Relaxed structures from a DFT study of an adlayer of NH on Si-terminated hexagonal MoSi2(10-11)

They can include metastable forms and reference structures, such as a clean host or a free molecule. Learned potentials proposed many of the starting structures, and made any amorphous part.

A slab (H10Mo18N10Si42), relaxed in rev-vdW-DF2 with the first 27 atoms held:
80
Lattice="10.3614 0 0 -1.1248 10.3002 0 0 0 22.5" pbc="T T F"
Si 4.466 0.665 6
Si 9.451 2.389 6.018
Si 7.545 4.098 6
Si 2.169 5.822 6.018
Si 0.262 7.532 6
Si 5.248 9.255 6.018
Si 1.502 1.751 6.596
Si 4.58 5.184 6.596
Si 7.659 8.617 6.596
Si 7.383 1.099 7.139
Mo 5.476 2.832 7.148
Si 0.1 4.532 7.139
Mo 8.555 6.265 7.148
Si 3.179 7.965 7.139
Mo 1.273 9.699 7.148
Mo 9.818 0.487 7.717
Mo 2.536 3.92 7.717
Mo 5.614 7.354 7.717
Si 3.408 1.566 8.296
Mo 8.417 3.292 8.287
Si 6.487 4.999 8.296
Mo 1.134 6.726 8.287
Si -0.796 8.433 8.296
Mo 4.213 10.159 8.287
Si 0.491 2.657 8.839
Si 3.57 6.09 8.839
Si 6.649 9.524 8.839
Si 1.407 0.372 9.329
Si 4.47 3.82 9.327
Si 6.346 2.081 9.394
Si 9.446 5.537 9.408
Si 7.556 7.244 9.362
Si 2.149 8.956 9.396
Si 8.746 1.443 10.088
Si 1.436 4.921 10.13
Si 4.536 8.338 10.067
Si 4.283 0.833 10.495
Si 7.356 4.274 10.495
Si 0.102 7.661 10.533
Mo 2.319 2.581 10.63
Mo 5.445 5.993 10.552
Mo 8.521 9.42 10.589
Mo 6.671 0.133 11.14
Mo 9.711 3.6 11.102
Mo 2.489 7.052 11.123
Mo 5.263 3.022 11.521
Mo 1.094 9.881 11.533
Mo 8.36 6.445 11.592
Si 0.39 1.221 11.704
Si 3.41 4.679 11.659
Si 6.453 8.041 11.752
Si 7.607 2.453 12.198
Si 3.507 9.33 12.287
Si 0.437 5.834 12.416
Si 4.482 6.443 12.833
Si 7.546 9.845 12.832
Si 3.645 1.812 12.952
N -0.018 2.395 13.012
Si 6.751 5.239 13.024
Si -0.526 8.732 12.979
Si 1.498 3.288 13.122
N 7.661 0.928 13.169
N 3.413 7.771 13.195
N 6.682 3.494 13.347
N -0.595 6.999 13.346
N 3.635 0.08 13.353
H 9.732 2.213 13.815
N 1.035 4.835 13.757
H 7.036 0.901 13.98
H 2.782 7.729 13.999
N 5.5 5.896 14.122
N 8.629 9.431 14.106
N 2.669 2.562 14.202
H 6.253 3.151 14.209
H 9.36 6.676 14.227
H 2.07 10.07 14.221
H 1.732 5.264 14.375
H 5.152 5.338 14.904
H 8.39 9.018 15.008
H 2.382 2.075 15.052

A slab (H10Mo18N10Si42), relaxed in rev-vdW-DF2 with the first 27 atoms held:
80
Lattice="10.3614 0 0 -1.1248 10.3002 0 0 0 22.5" pbc="T T F"
Si 4.466 0.665 6
Si 9.451 2.389 6.018
Si 7.545 4.098 6
Si 2.169 5.822 6.018
Si 0.262 7.532 6
Si 5.248 9.255 6.018
Si 1.502 1.751 6.596
Si 4.58 5.184 6.596
Si 7.659 8.617 6.596
Si 7.383 1.099 7.139
Mo 5.476 2.832 7.148
Si 0.1 4.532 7.139
Mo 8.555 6.265 7.148
Si 3.179 7.965 7.139
Mo 1.273 9.699 7.148
Mo 9.818 0.487 7.717
Mo 2.536 3.92 7.717
Mo 5.614 7.354 7.717
Si 3.408 1.566 8.296
Mo 8.417 3.292 8.287
Si 6.487 4.999 8.296
Mo 1.134 6.726 8.287
Si -0.796 8.433 8.296
Mo 4.213 10.159 8.287
Si 0.491 2.657 8.839
Si 3.57 6.09 8.839
Si 6.649 9.524 8.839
Si 4.489 3.802 9.337
Si 7.546 7.253 9.302
Si 1.402 0.381 9.354
Si 6.35 2.083 9.415
Si 9.416 5.525 9.394
Si 2.16 8.977 9.415
Si 8.739 1.484 10.09
Si 1.458 4.885 10.088
Si 4.503 8.336 10.123
Si 7.353 4.237 10.521
Si 0.076 7.72 10.49
Mo 8.537 9.428 10.541
Si 4.314 0.801 10.55
Mo 2.363 2.561 10.583
Mo 5.392 6.009 10.613
Mo 6.753 0.139 11.125
Mo 9.751 3.606 11.112
Mo 2.424 7.034 11.097
Mo 8.317 6.487 11.512
Mo 5.283 3.002 11.559
Si 6.498 8.142 11.608
Mo 1.048 9.892 11.592
Si 0.289 1.21 11.703
Si 3.46 4.653 11.707
Si 0.311 5.929 12.208
Si 7.719 2.447 12.431
Si 3.511 9.298 12.425
Si 1.356 3.001 12.816
Si -0.768 8.714 12.926
Si 3.651 1.868 13.002
Si 6.713 5.299 12.956
N 3.045 5.83 13.009
Si 7.316 10.256 12.99
Si 4.548 6.741 13.119
N 0.352 4.393 13.163
N 3.557 0.13 13.343
N 6.654 3.582 13.334
N -0.659 6.959 13.312
N 8.325 1.481 13.805
H 2.433 5.648 13.811
N 4.091 8.282 13.755
H -0.272 4.366 13.975
N 8.312 9.248 14.002
N 2.426 2.579 14.098
H 6.273 3.266 14.227
N 5.732 6.05 14.19
H 9.269 6.644 14.183
H 2.049 10.093 14.228
H 4.806 8.718 14.346
H 9.094 1.829 14.392
H 2.193 2.203 15.017
H 8.373 9.357 15.015
H 5.495 5.606 15.077

A slab (H10Mo18N10Si42), relaxed in rev-vdW-DF2 with the first 27 atoms held:
80
Lattice="10.3614 0 0 -1.1248 10.3002 0 0 0 22.5" pbc="T T F"
Si 4.466 0.665 6
Si 9.451 2.389 6.018
Si 7.545 4.098 6
Si 2.169 5.822 6.018
Si 0.262 7.532 6
Si 5.248 9.255 6.018
Si 1.502 1.751 6.596
Si 4.58 5.184 6.596
Si 7.659 8.617 6.596
Si 7.383 1.099 7.139
Mo 5.476 2.832 7.148
Si 0.1 4.532 7.139
Mo 8.555 6.265 7.148
Si 3.179 7.965 7.139
Mo 1.273 9.699 7.148
Mo 9.818 0.487 7.717
Mo 2.536 3.92 7.717
Mo 5.614 7.354 7.717
Si 3.408 1.566 8.296
Mo 8.417 3.292 8.287
Si 6.487 4.999 8.296
Mo 1.134 6.726 8.287
Si -0.796 8.433 8.296
Mo 4.213 10.159 8.287
Si 0.491 2.657 8.839
Si 3.57 6.09 8.839
Si 6.649 9.524 8.839
Si 1.402 0.376 9.345
Si 4.47 3.811 9.35
Si 7.557 7.242 9.325
Si 6.344 2.085 9.402
Si 9.443 5.521 9.396
Si 2.164 8.962 9.409
Si 8.727 1.479 10.066
Si 1.467 4.915 10.096
Si 4.541 8.323 10.084
Si 4.311 0.822 10.508
Si 7.357 4.274 10.498
Si 0.102 7.703 10.499
Mo 2.346 2.571 10.573
Mo 8.528 9.417 10.557
Mo 5.385 5.966 10.682
Mo 2.474 7.087 11.102
Mo 6.71 0.116 11.191
Mo 9.744 3.59 11.155
Mo 5.293 2.987 11.518
Mo 8.382 6.473 11.53
Mo 1.09 9.907 11.566
Si 0.292 1.192 11.694
Si 6.49 8.067 11.667
Si 3.394 4.606 11.812
Si 7.695 2.562 12.325
Si 0.432 5.907 12.277
Si 3.558 9.315 12.307
Si 1.377 2.938 12.838
Si 7.621 10.017 12.789
Si 3.65 1.788 12.971
Si 6.789 5.362 12.991
Si -0.568 8.678 12.968
Si 4.509 6.383 13.144
N 7.641 0.994 13.21
N 0.388 4.336 13.2
N 3.447 7.772 13.202
N 3.652 0.049 13.347
N 6.676 3.615 13.374
N -0.575 6.938 13.36
N 3.422 5.047 13.569
H 2.725 7.766 13.929
H 7.019 0.904 14.017
H -0.245 4.304 14.005
H 2.525 5.359 13.957
N 2.365 2.332 14.127
N 8.503 9.29 14.058
H 6.209 3.317 14.232
N 5.87 6.23 14.232
H 9.317 6.645 14.219
H 2.076 10.069 14.219
H 2.683 3.047 14.789
H 8.652 9.653 14.998
H 5.698 5.806 15.148

A slab (H10Mo18N10Si42), relaxed in rev-vdW-DF2 with the first 27 atoms held:
80
Lattice="10.3614 0 0 -1.1248 10.3002 0 0 0 22.5" pbc="T T F"
Si 4.466 0.665 6
Si 9.451 2.389 6.018
Si 7.545 4.098 6
Si 2.169 5.822 6.018
Si 0.262 7.532 6
Si 5.248 9.255 6.018
Si 1.502 1.751 6.596
Si 4.58 5.184 6.596
Si 7.659 8.617 6.596
Si 7.383 1.099 7.139
Mo 5.476 2.832 7.148
Si 0.1 4.532 7.139
Mo 8.555 6.265 7.148
Si 3.179 7.965 7.139
Mo 1.273 9.699 7.148
Mo 9.818 0.487 7.717
Mo 2.536 3.92 7.717
Mo 5.614 7.354 7.717
Si 3.408 1.566 8.296
Mo 8.417 3.292 8.287
Si 6.487 4.999 8.296
Mo 1.134 6.726 8.287
Si -0.796 8.433 8.296
Mo 4.213 10.159 8.287
Si 0.491 2.657 8.839
Si 3.57 6.09 8.839
Si 6.649 9.524 8.839
Si 1.401 0.377 9.348
Si 4.468 3.808 9.347
Si 7.559 7.241 9.324
Si 6.346 2.084 9.403
Si 9.443 5.523 9.399
Si 2.163 8.961 9.41
Si 8.728 1.483 10.069
Si 1.464 4.915 10.095
Si 4.543 8.319 10.083
Si 4.311 0.82 10.508
Si 7.361 4.273 10.5
Si 0.104 7.703 10.501
Mo 2.345 2.572 10.578
Mo 8.526 9.418 10.551
Mo 5.388 5.952 10.675
Mo 2.48 7.086 11.105
Mo 6.711 0.119 11.189
Mo 9.743 3.597 11.158
Mo 5.292 2.985 11.511
Mo 8.381 6.481 11.539
Si 6.497 8.076 11.649
Mo 1.086 9.903 11.568
Si 0.285 1.192 11.709
Si 3.394 4.623 11.799
Si 7.687 2.583 12.342
Si 0.444 5.908 12.282
Si 3.561 9.305 12.305
Si 1.385 2.943 12.84
Si 7.626 10.036 12.784
Si 3.654 1.779 12.97
Si 6.774 5.38 12.99
Si -0.581 8.672 12.967
N 7.636 1.006 13.211
N 0.397 4.339 13.206
Si 4.525 6.379 13.185
N 3.466 7.768 13.216
N 3.656 0.04 13.345
N 6.644 3.635 13.366
N -0.567 6.933 13.362
N 3.479 5.019 13.556
H 2.746 7.76 13.944
H 7.015 0.911 14.019
H -0.235 4.305 14.011
N 2.366 2.321 14.121
H 2.617 5.25 14.062
N 8.47 9.263 14.071
H 9.349 6.632 14.23
H 2.081 10.06 14.218
H 6.203 3.378 14.251
N 5.869 6.223 14.301
H 6.376 7.067 14.585
H 2.669 2.979 14.844
H 8.697 9.745 14.944

A slab (H12Mo18N12Si42), relaxed in rev-vdW-DF2 with the first 27 atoms held:
84
Lattice="10.3614 0 0 -1.1248 10.3002 0 0 0 22.5" pbc="T T F"
Si 4.466 0.665 6
Si 9.451 2.389 6.018
Si 7.545 4.098 6
Si 2.169 5.822 6.018
Si 0.262 7.532 6
Si 5.248 9.255 6.018
Si 1.502 1.751 6.596
Si 4.58 5.184 6.596
Si 7.659 8.617 6.596
Si 7.383 1.099 7.139
Mo 5.476 2.832 7.148
Si 0.1 4.532 7.139
Mo 8.555 6.265 7.148
Si 3.179 7.965 7.139
Mo 1.273 9.699 7.148
Mo 9.818 0.487 7.717
Mo 2.536 3.92 7.717
Mo 5.614 7.354 7.717
Si 3.408 1.566 8.296
Mo 8.417 3.292 8.287
Si 6.487 4.999 8.296
Mo 1.134 6.726 8.287
Si -0.796 8.433 8.296
Mo 4.213 10.159 8.287
Si 0.491 2.657 8.839
Si 3.57 6.09 8.839
Si 6.649 9.524 8.839
Si 7.577 7.227 9.312
Si 1.418 0.361 9.357
Si 6.349 2.109 9.389
Si 4.479 3.808 9.352
Si 9.447 5.511 9.39
Si 2.168 8.938 9.401
Si 8.649 1.472 10.042
Si 1.488 4.903 10.074
Si 4.565 8.295 10.075
Si 4.278 0.858 10.507
Si 7.401 4.244 10.519
Si 0.097 7.694 10.52
Mo 2.375 2.569 10.588
Mo 8.49 9.439 10.616
Mo 5.399 5.965 10.69
Mo 6.643 0.159 11.063
Mo 9.801 3.627 11.078
Mo 2.477 7.08 11.097
Si 0.197 1.289 11.501
Mo 5.365 3.003 11.54
Mo 8.41 6.435 11.506
Si 6.541 8.051 11.671
Mo 1.031 9.975 11.687
Si 3.421 4.603 11.803
Si 3.441 9.28 12.159
Si 0.466 5.738 12.263
Si 7.778 2.428 12.396
Si -0.589 8.501 12.934
Si 1.645 2.779 13.033
Si 6.832 5.327 12.964
N 6.095 9.24 12.957
N 0.962 1.142 13.096
Si 3.945 1.783 13.087
Si 4.554 6.391 13.104
Si 7.624 10.084 13.066
N 0.472 4.11 13.184
N 3.52 7.804 13.171
N 3.734 0.043 13.344
N 6.76 3.598 13.352
N -0.525 6.778 13.37
N 3.432 5.104 13.553
N 8.337 1.352 13.699
H 5.507 9.043 13.773
H 0.601 0.667 13.935
H 2.533 5.452 13.906
H 2.836 7.814 13.934
H -0.151 4.11 14.001
N 8.746 9.266 14.149
H 6.362 3.284 14.24
N 5.911 6.208 14.205
H 9.373 6.458 14.223
N 2.857 2.505 14.301
H 2.24 10.047 14.251
H 8.977 1.757 14.388
H 3.294 3.42 14.519
H 8.414 8.782 14.986
H 5.71 5.763 15.105

A slab (H12Mo18N12Si42), relaxed in rev-vdW-DF2 with the first 27 atoms held:
84
Lattice="10.3614 0 0 -1.1248 10.3002 0 0 0 22.5" pbc="T T F"
Si 4.466 0.665 6
Si 9.451 2.389 6.018
Si 7.545 4.098 6
Si 2.169 5.822 6.018
Si 0.262 7.532 6
Si 5.248 9.255 6.018
Si 1.502 1.751 6.596
Si 4.58 5.184 6.596
Si 7.659 8.617 6.596
Si 7.383 1.099 7.139
Mo 5.476 2.832 7.148
Si 0.1 4.532 7.139
Mo 8.555 6.265 7.148
Si 3.179 7.965 7.139
Mo 1.273 9.699 7.148
Mo 9.818 0.487 7.717
Mo 2.536 3.92 7.717
Mo 5.614 7.354 7.717
Si 3.408 1.566 8.296
Mo 8.417 3.292 8.287
Si 6.487 4.999 8.296
Mo 1.134 6.726 8.287
Si -0.796 8.433 8.296
Mo 4.213 10.159 8.287
Si 0.491 2.657 8.839
Si 3.57 6.09 8.839
Si 6.649 9.524 8.839
Si 1.371 0.379 9.334
Si 4.51 3.794 9.307
Si 7.575 7.248 9.31
Si 6.393 2.089 9.384
Si 9.427 5.506 9.399
Si 2.129 8.956 9.39
Si 1.466 4.889 10.085
Si 4.506 8.312 10.089
Si 8.723 1.502 10.159
Si 4.254 0.854 10.467
Si 7.386 4.243 10.527
Si 0.089 7.703 10.497
Mo 2.326 2.533 10.649
Mo 5.385 5.999 10.647
Mo 8.462 9.469 10.635
Mo 6.608 0.159 11.07
Mo 9.785 3.642 11.097
Mo 2.452 6.986 11.229
Mo 5.348 2.983 11.519
Mo 8.354 6.456 11.502
Mo 1.05 9.864 11.481
Si 3.475 4.519 11.609
Si 6.525 8.092 11.658
Si 0.324 1.24 11.81
Si 0.338 5.882 12.229
Si 3.406 9.503 12.24
Si 7.726 2.439 12.433
Si 6.716 5.338 12.938
Si -0.615 8.651 12.922
Si 3.747 1.967 12.993
N 3.016 5.567 12.956
Si 4.471 6.577 12.957
N 6.08 9.247 12.958
Si 7.567 10.148 13.135
Si 1.494 2.996 13.162
N 0.416 4.374 13.21
N 3.524 8.04 13.226
N 3.53 0.234 13.321
N 6.662 3.608 13.327
N -0.615 6.925 13.339
N 0.47 1.675 13.55
H 2.359 5.405 13.722
H 5.455 9.068 13.748
N 8.128 1.36 13.785
H -0.293 4.3 13.947
H 2.796 7.978 13.945
N 5.649 6.125 14.129
H 0.769 0.951 14.205
H 6.278 3.286 14.218
H 9.296 6.616 14.201
N 8.729 9.357 14.167
H 2.07 10.255 14.245
H 8.9 1.781 14.322
N 2.824 2.791 14.3
H 3.346 3.599 14.646
H 5.563 5.912 15.122
H 8.511 8.922 15.063

A slab (H12Mo18N12Si42), relaxed in rev-vdW-DF2 with the first 27 atoms held:
84
Lattice="10.3614 0 0 -1.1248 10.3002 0 0 0 22.5" pbc="T T F"
Si 4.466 0.665 6
Si 9.451 2.389 6.018
Si 7.545 4.098 6
Si 2.169 5.822 6.018
Si 0.262 7.532 6
Si 5.248 9.255 6.018
Si 1.502 1.751 6.596
Si 4.58 5.184 6.596
Si 7.659 8.617 6.596
Si 7.383 1.099 7.139
Mo 5.476 2.832 7.148
Si 0.1 4.532 7.139
Mo 8.555 6.265 7.148
Si 3.179 7.965 7.139
Mo 1.273 9.699 7.148
Mo 9.818 0.487 7.717
Mo 2.536 3.92 7.717
Mo 5.614 7.354 7.717
Si 3.408 1.566 8.296
Mo 8.417 3.292 8.287
Si 6.487 4.999 8.296
Mo 1.134 6.726 8.287
Si -0.796 8.433 8.296
Mo 4.213 10.159 8.287
Si 0.491 2.657 8.839
Si 3.57 6.09 8.839
Si 6.649 9.524 8.839
Si 1.391 0.377 9.331
Si 4.469 3.799 9.341
Si 7.588 7.229 9.295
Si 6.357 2.095 9.408
Si 9.462 5.505 9.388
Si 2.149 8.949 9.403
Si 8.725 1.485 10.097
Si 1.491 4.905 10.084
Si 4.545 8.328 10.081
Si 4.306 0.849 10.507
Si 7.369 4.276 10.484
Si 0.089 7.702 10.486
Mo 8.455 9.45 10.632
Mo 2.313 2.54 10.676
Mo 5.373 5.962 10.676
Mo 9.785 3.642 11.087
Mo 2.491 7.067 11.076
Mo 6.652 0.12 11.231
Mo 5.309 3.022 11.519
Mo 8.417 6.426 11.491
Mo 1.06 9.875 11.494
Si 6.545 7.957 11.598
Si 0.296 1.209 11.785
Si 3.377 4.608 11.814
Si 3.408 9.348 12.245
Si 0.484 5.911 12.257
Si 7.837 2.709 12.383
Si -0.587 8.666 12.916
N 6.08 8.99 12.938
Si 3.694 1.846 12.987
Si 6.785 5.409 12.963
Si 7.543 9.986 12.971
Si 4.497 6.413 13.111
N 7.664 1.133 13.155
Si 1.411 2.913 13.183
N 0.44 4.374 13.194
N 3.463 7.828 13.199
N 3.568 0.104 13.334
N -0.564 6.932 13.321
N 6.683 3.667 13.363
N 0.207 1.702 13.508
N 3.413 5.107 13.561
H 5.491 8.739 13.735
H 6.929 1.086 13.868
H -0.301 4.336 13.902
H 2.517 5.421 13.949
H 2.73 7.79 13.915
N 8.678 9.363 14.137
H 0.428 0.987 14.208
N 5.861 6.266 14.212
H 9.375 6.612 14.194
H 2.035 10.151 14.236
N 2.704 2.54 14.312
H 6.293 3.366 14.258
H 3.195 3.4 14.604
H 8.38 8.847 14.967
H 5.673 5.808 15.108

A slab (H12Mo18N12Si42), relaxed in rev-vdW-DF2 with the first 27 atoms held:
84
Lattice="10.3614 0 0 -1.1248 10.3002 0 0 0 22.5" pbc="T T F"
Si 4.466 0.665 6
Si 9.451 2.389 6.018
Si 7.545 4.098 6
Si 2.169 5.822 6.018
Si 0.262 7.532 6
Si 5.248 9.255 6.018
Si 1.502 1.751 6.596
Si 4.58 5.184 6.596
Si 7.659 8.617 6.596
Si 7.383 1.099 7.139
Mo 5.476 2.832 7.148
Si 0.1 4.532 7.139
Mo 8.555 6.265 7.148
Si 3.179 7.965 7.139
Mo 1.273 9.699 7.148
Mo 9.818 0.487 7.717
Mo 2.536 3.92 7.717
Mo 5.614 7.354 7.717
Si 3.408 1.566 8.296
Mo 8.417 3.292 8.287
Si 6.487 4.999 8.296
Mo 1.134 6.726 8.287
Si -0.796 8.433 8.296
Mo 4.213 10.159 8.287
Si 0.491 2.657 8.839
Si 3.57 6.09 8.839
Si 6.649 9.524 8.839
Si 1.393 0.371 9.333
Si 4.474 3.805 9.337
Si 7.553 7.238 9.332
Si 6.37 2.092 9.407
Si 9.451 5.52 9.402
Si 2.168 8.956 9.409
Si 8.76 1.476 10.093
Si 1.485 4.906 10.091
Si 4.554 8.345 10.093
Si 4.298 0.839 10.497
Si 7.376 4.27 10.492
Si 0.093 7.71 10.49
Mo 2.307 2.537 10.678
Mo 5.377 5.98 10.698
Mo 8.465 9.411 10.686
Mo 6.699 0.218 11.069
Mo 9.788 3.654 11.076
Mo 2.493 7.08 11.076
Mo 5.3 3.021 11.508
Mo 8.379 6.447 11.497
Mo 1.098 9.887 11.504
Si 0.288 1.185 11.79
Si 3.365 4.61 11.814
Si 6.444 8.054 11.798
Si 0.456 5.904 12.247
Si 7.786 2.481 12.29
Si 3.575 9.351 12.297
Si 3.688 1.831 12.96
Si 6.798 5.25 12.952
Si -0.501 8.69 12.955
N 7.648 0.922 13.147
Si 4.511 6.379 13.135
Si 7.549 9.801 13.143
Si 1.397 2.913 13.174
N 0.42 4.372 13.19
N 3.452 7.784 13.162
N 3.642 0.082 13.318
N 6.732 3.508 13.326
N -0.557 6.945 13.321
N 0.176 1.723 13.482
N 6.334 8.601 13.493
N 3.37 5.099 13.556
H 6.905 0.875 13.85
H -0.33 4.323 13.889
H 2.475 5.443 13.919
H 2.735 7.791 13.894
H 0.352 1.008 14.198
H 6.343 3.2 14.219
N 5.845 6.008 14.245
H 9.398 6.632 14.206
H 6.511 7.867 14.19
N 8.874 9.42 14.237
H 2.129 10.125 14.228
N 2.693 2.509 14.289
H 3.183 3.36 14.603
H 5.56 5.426 15.037
H 8.67 8.912 15.1

A slab (H14Mo18N14Si42), relaxed in rev-vdW-DF2 with the first 27 atoms held:
88
Lattice="10.3614 0 0 -1.1248 10.3002 0 0 0 22.5" pbc="T T F"
Si 4.466 0.665 6
Si 9.451 2.389 6.018
Si 7.545 4.098 6
Si 2.169 5.822 6.018
Si 0.262 7.532 6
Si 5.248 9.255 6.018
Si 1.502 1.751 6.596
Si 4.58 5.184 6.596
Si 7.659 8.617 6.596
Si 7.383 1.099 7.139
Mo 5.476 2.832 7.148
Si 0.1 4.532 7.139
Mo 8.555 6.265 7.148
Si 3.179 7.965 7.139
Mo 1.273 9.699 7.148
Mo 9.818 0.487 7.717
Mo 2.536 3.92 7.717
Mo 5.614 7.354 7.717
Si 3.408 1.566 8.296
Mo 8.417 3.292 8.287
Si 6.487 4.999 8.296
Mo 1.134 6.726 8.287
Si -0.796 8.433 8.296
Mo 4.213 10.159 8.287
Si 0.491 2.657 8.839
Si 3.57 6.09 8.839
Si 6.649 9.524 8.839
Si 1.376 0.391 9.311
Si 6.378 2.118 9.402
Si 4.476 3.794 9.351
Si 9.443 5.576 9.405
Si 2.154 8.975 9.407
Si 7.475 7.213 9.474
Si 8.734 1.468 10.102
Si 1.463 4.942 10.05
Si 4.662 8.384 10.13
Si 4.23 0.803 10.481
Si 7.36 4.163 10.527
Mo 5.39 5.931 10.549
Mo 8.526 9.364 10.459
Mo 2.352 2.524 10.65
Si 0.072 7.623 10.631
Mo 2.549 7.149 11.034
Mo 6.64 0.36 11.204
Mo 9.828 3.706 11.151
Mo 0.942 9.864 11.51
Mo 5.272 3.07 11.63
Si 3.303 4.785 11.7
Mo 8.429 6.283 11.66
Si 0.087 1.144 11.772
Si 3.453 9.554 12.288
Si 7.143 8.635 12.475
N 6.86 2.081 12.608
N -0.272 5.407 12.617
Si 5.268 7.273 12.69
Si 1.252 3.385 12.8
Si 6.041 4.975 12.89
Si 1.204 6.374 12.875
Si 8.287 3.073 13.011
N 3.646 7.956 12.981
Si 3.003 1.733 13.103
N 2.217 4.885 13.336
N 8.499 7.743 13.326
N 3.364 0.021 13.37
N 6.837 10.089 13.44
H 6.477 1.713 13.488
N 4.367 2.665 13.511
N 7.663 4.707 13.518
H 9.716 5.173 13.548
Si -0.331 8.706 13.469
Si 9.429 0.709 13.836
H 3.203 7.737 13.88
N 5.299 6.073 14.012
N 1.618 2.246 14.112
H 2.833 4.784 14.153
H 8.232 7.339 14.238
N 0.804 7.499 14.194
H 1.962 9.838 14.23
H 6.146 10.009 14.196
H 4.932 2.46 14.341
N 8.806 2.207 14.516
H 7.817 5.073 14.463
N -0.956 9.901 14.68
H 1.852 2.661 15.021
H 5.593 6.237 14.977
H 0.927 0.175 15.067
H 9.47 2.715 15.107
H 0.515 7.094 15.094

A slab (H14Mo18N14Si42), relaxed in rev-vdW-DF2 with the first 27 atoms held:
88
Lattice="10.3614 0 0 -1.1248 10.3002 0 0 0 22.5" pbc="T T F"
Si 4.466 0.665 6
Si 9.451 2.389 6.018
Si 7.545 4.098 6
Si 2.169 5.822 6.018
Si 0.262 7.532 6
Si 5.248 9.255 6.018
Si 1.502 1.751 6.596
Si 4.58 5.184 6.596
Si 7.659 8.617 6.596
Si 7.383 1.099 7.139
Mo 5.476 2.832 7.148
Si 0.1 4.532 7.139
Mo 8.555 6.265 7.148
Si 3.179 7.965 7.139
Mo 1.273 9.699 7.148
Mo 9.818 0.487 7.717
Mo 2.536 3.92 7.717
Mo 5.614 7.354 7.717
Si 3.408 1.566 8.296
Mo 8.417 3.292 8.287
Si 6.487 4.999 8.296
Mo 1.134 6.726 8.287
Si -0.796 8.433 8.296
Mo 4.213 10.159 8.287
Si 0.491 2.657 8.839
Si 3.57 6.09 8.839
Si 6.649 9.524 8.839
Si 1.378 0.39 9.299
Si 4.478 3.817 9.348
Si 6.363 2.12 9.409
Si 9.446 5.573 9.398
Si 2.158 8.966 9.412
Si 7.483 7.219 9.463
Si 8.723 1.465 10.088
Si 1.481 4.937 10.064
Si 4.668 8.381 10.13
Si 4.224 0.818 10.491
Si 7.344 4.168 10.516
Mo 5.42 5.963 10.514
Mo 8.542 9.363 10.465
Si 0.078 7.61 10.624
Mo 2.314 2.499 10.683
Mo 2.55 7.128 11.042
Mo 9.817 3.715 11.144
Mo 6.645 0.364 11.209
Mo 0.922 9.851 11.496
Mo 5.224 3.078 11.62
Mo 8.417 6.295 11.642
Si 0.097 1.191 11.738
Si 3.328 4.765 11.763
Si 3.451 9.549 12.272
Si 7.119 8.624 12.469
N 6.843 2.097 12.563
N -0.305 5.402 12.611
Si 5.246 7.257 12.69
Si 1.242 3.364 12.834
Si 5.987 4.949 12.89
Si 1.177 6.36 12.869
Si 8.274 3.075 12.984
N 3.631 7.955 12.977
Si 3.097 1.758 13.175
N 3.341 0.014 13.318
N 8.48 7.736 13.319
H 6.331 1.842 13.432
N 2.163 4.88 13.38
N 6.848 10.107 13.395
N 7.611 4.684 13.511
H 9.695 5.151 13.542
Si -0.347 8.693 13.459
N 4.516 2.515 13.716
Si 9.452 0.735 13.796
H 3.183 7.747 13.876
N 5.256 6.059 14.017
N 1.671 2.232 14.106
H 6.127 10.082 14.126
H 2.704 4.834 14.25
H 8.219 7.32 14.228
N 0.783 7.491 14.186
H 1.987 9.86 14.208
H 4.376 3.322 14.328
H 7.807 5.061 14.443
N 8.931 2.27 14.454
N -0.961 9.907 14.648
H 0.926 0.172 15.043
H 5.58 6.227 14.972
H 1.71 2.544 15.082
H 0.487 7.082 15.082
H 8.309 2.263 15.27

A slab (H14Mo18N14Si42), relaxed in rev-vdW-DF2 with the first 27 atoms held:
88
Lattice="10.3614 0 0 -1.1248 10.3002 0 0 0 22.5" pbc="T T F"
Si 4.466 0.665 6
Si 9.451 2.389 6.018
Si 7.545 4.098 6
Si 2.169 5.822 6.018
Si 0.262 7.532 6
Si 5.248 9.255 6.018
Si 1.502 1.751 6.596
Si 4.58 5.184 6.596
Si 7.659 8.617 6.596
Si 7.383 1.099 7.139
Mo 5.476 2.832 7.148
Si 0.1 4.532 7.139
Mo 8.555 6.265 7.148
Si 3.179 7.965 7.139
Mo 1.273 9.699 7.148
Mo 9.818 0.487 7.717
Mo 2.536 3.92 7.717
Mo 5.614 7.354 7.717
Si 3.408 1.566 8.296
Mo 8.417 3.292 8.287
Si 6.487 4.999 8.296
Mo 1.134 6.726 8.287
Si -0.796 8.433 8.296
Mo 4.213 10.159 8.287
Si 0.491 2.657 8.839
Si 3.57 6.09 8.839
Si 6.649 9.524 8.839
Si 4.462 3.818 9.349
Si 7.595 7.212 9.32
Si 1.403 0.345 9.38
Si 6.356 2.152 9.389
Si 9.415 5.473 9.401
Si 2.162 8.939 9.394
Si 8.645 1.462 10.033
Si 1.434 4.877 9.97
Si 4.586 8.295 10.025
Si 4.238 0.826 10.478
Mo 5.473 5.966 10.535
Si 7.373 4.214 10.635
Si 0.16 7.632 10.559
Mo 8.493 9.424 10.604
Mo 2.343 2.559 10.653
Mo 6.597 0.193 11.095
Mo 2.583 7.076 11.09
Mo 9.742 3.529 11.174
Si 0.191 1.212 11.51
Mo 5.223 3.03 11.565
Mo 8.492 6.432 11.556
Si 6.597 8.029 11.616
Mo 1.077 9.901 11.709
Si 3.159 4.691 11.763
Si 3.5 9.229 12.152
N 6.597 1.778 12.579
Si 0.202 5.389 12.59
N 1.9 5.697 12.686
Si 3.752 1.683 12.948
Si 8.106 2.593 12.923
Si -0.509 8.37 12.936
N 6.158 9.237 12.918
Si 4.889 6.288 12.95
N 1.004 0.987 13.095
Si 1.542 2.686 13.087
N 3.743 7.662 13.093
Si 7.717 10.028 13.108
N 4.303 4.628 13.161
Si 7.242 5.363 13.297
N 0.222 3.802 13.444
N 2.71 10.266 13.397
H 6.289 1.35 13.46
H 2.179 5.944 13.642
N -0.495 6.704 13.563
H 5.514 9.051 13.694
H 0.62 0.46 13.89
H 3.108 7.661 13.903
N 8.631 1.252 13.965
H 3.964 4.198 14.036
N 7.658 3.891 14.081
N 8.801 9.122 14.135
H 9.89 3.641 14.183
N 2.862 2.517 14.258
N 6.06 6.249 14.29
H 2.344 9.935 14.293
H 9.35 6.538 14.43
H 6.463 7.168 14.511
H 9.384 1.41 14.636
H 7.078 3.608 14.878
H 2.658 1.986 15.11
H 8.672 8.863 15.114
